Relaxed structures from a DFT study of the gas-phase ligand exchange NbCl5 + Al(N(CH3)2)3 → Nb(N(CH3)2)Cl4 + Al(N(CH3)2)2Cl

They can include metastable forms and fragments. Learned potentials proposed many of the starting structures.

A free molecule (2 C, 4 Cl, 6 H, 1 N and 1 Nb atoms, singlet), relaxed in ωB97X-D3(BJ):
14
pbc="F F F"
Nb -0.941 0.688 1.068
C 0.209 -1.577 -0.387
H -0.193 -1.831 -1.382
H 1.245 -1.942 -0.298
H -0.408 -2.076 0.372
N 0.178 -0.13 -0.202
C 1.067 0.644 -1.061
H 0.883 0.386 -2.116
H 2.116 0.424 -0.801
H 0.895 1.72 -0.924
Cl -1.224 -0.572 2.963
Cl -2.899 -0.291 0.241
Cl 0.802 1.825 2.139
Cl -1.729 2.732 0.389

The products' complex (1 Al, 6 C, 5 Cl, 18 H, 3 N and 1 Nb atoms, singlet), relaxed in ωB97X-D3(BJ):
34
pbc="F F F"
Nb 0.604 -1.575 -2.485
Cl 1.746 -0.799 -4.285
Cl -0.334 -2.11 -0.15
Cl 2.345 -3.029 -1.849
Cl 1.87 0.136 -1.037
Cl -0.667 -3.259 -3.316
Al 0.536 -0.231 0.745
C -2.031 0.779 1.379
H -2.844 1.283 0.816
H -2.094 1.142 2.425
H -2.259 -0.299 1.389
N -0.737 1.027 0.777
C -0.411 2.437 0.726
H -1.158 3.006 0.136
H 0.571 2.595 0.251
H -0.373 2.905 1.731
C 1.375 0.004 3.439
H 2.307 0.514 3.756
H 0.577 0.764 3.398
H 1.11 -0.717 4.237
N 1.524 -0.643 2.152
C 2.558 -1.657 2.132
H 2.354 -2.468 2.858
H 3.553 -1.235 2.378
H 2.634 -2.119 1.134
C -2.189 -0.471 -2.203
H -2.388 0.031 -1.243
H -2.854 -0.051 -2.977
H -2.4 -1.54 -2.098
N -0.8 -0.24 -2.596
C -0.568 1.181 -2.855
H -1.297 1.531 -3.605
H -0.704 1.751 -1.923
H 0.443 1.355 -3.237

An intermediate (1 Al, 6 C, 5 Cl, 18 H, 3 N and 1 Nb atoms, singlet), relaxed in ωB97X-D3(BJ):
34
pbc="F F F"
Nb 1.897 0.682 2.319
Cl 3.794 -0.538 2.423
Cl 2.846 2.432 1.157
Cl 0.539 -0.863 3.339
Cl -0.296 1.868 1.778
Cl 2.029 1.883 4.264
Al -0.456 0.374 0.085
C 1.345 -1.773 0.448
H 1.064 -2.16 -0.544
H 2.338 -2.172 0.707
H 0.608 -2.123 1.173
N 1.383 -0.285 0.401
C 2.269 0.058 -0.744
H 3.303 -0.258 -0.532
H 2.262 1.13 -0.945
H 1.913 -0.46 -1.647
C -2.514 -0.93 1.656
H -2.328 -1.843 2.258
H -2.335 -0.066 2.311
H -3.589 -0.931 1.387
N -1.67 -0.876 0.483
C -1.884 -2.005 -0.397
H -1.258 -1.932 -1.303
H -2.937 -2.071 -0.74
H -1.643 -2.972 0.092
C -1.615 0.977 -2.437
H -1.176 0.723 -3.423
H -2.235 0.127 -2.115
H -2.295 1.837 -2.597
N -0.599 1.278 -1.448
C 0.155 2.466 -1.783
H 0.785 2.331 -2.686
H -0.516 3.325 -1.983
H 0.815 2.768 -0.955
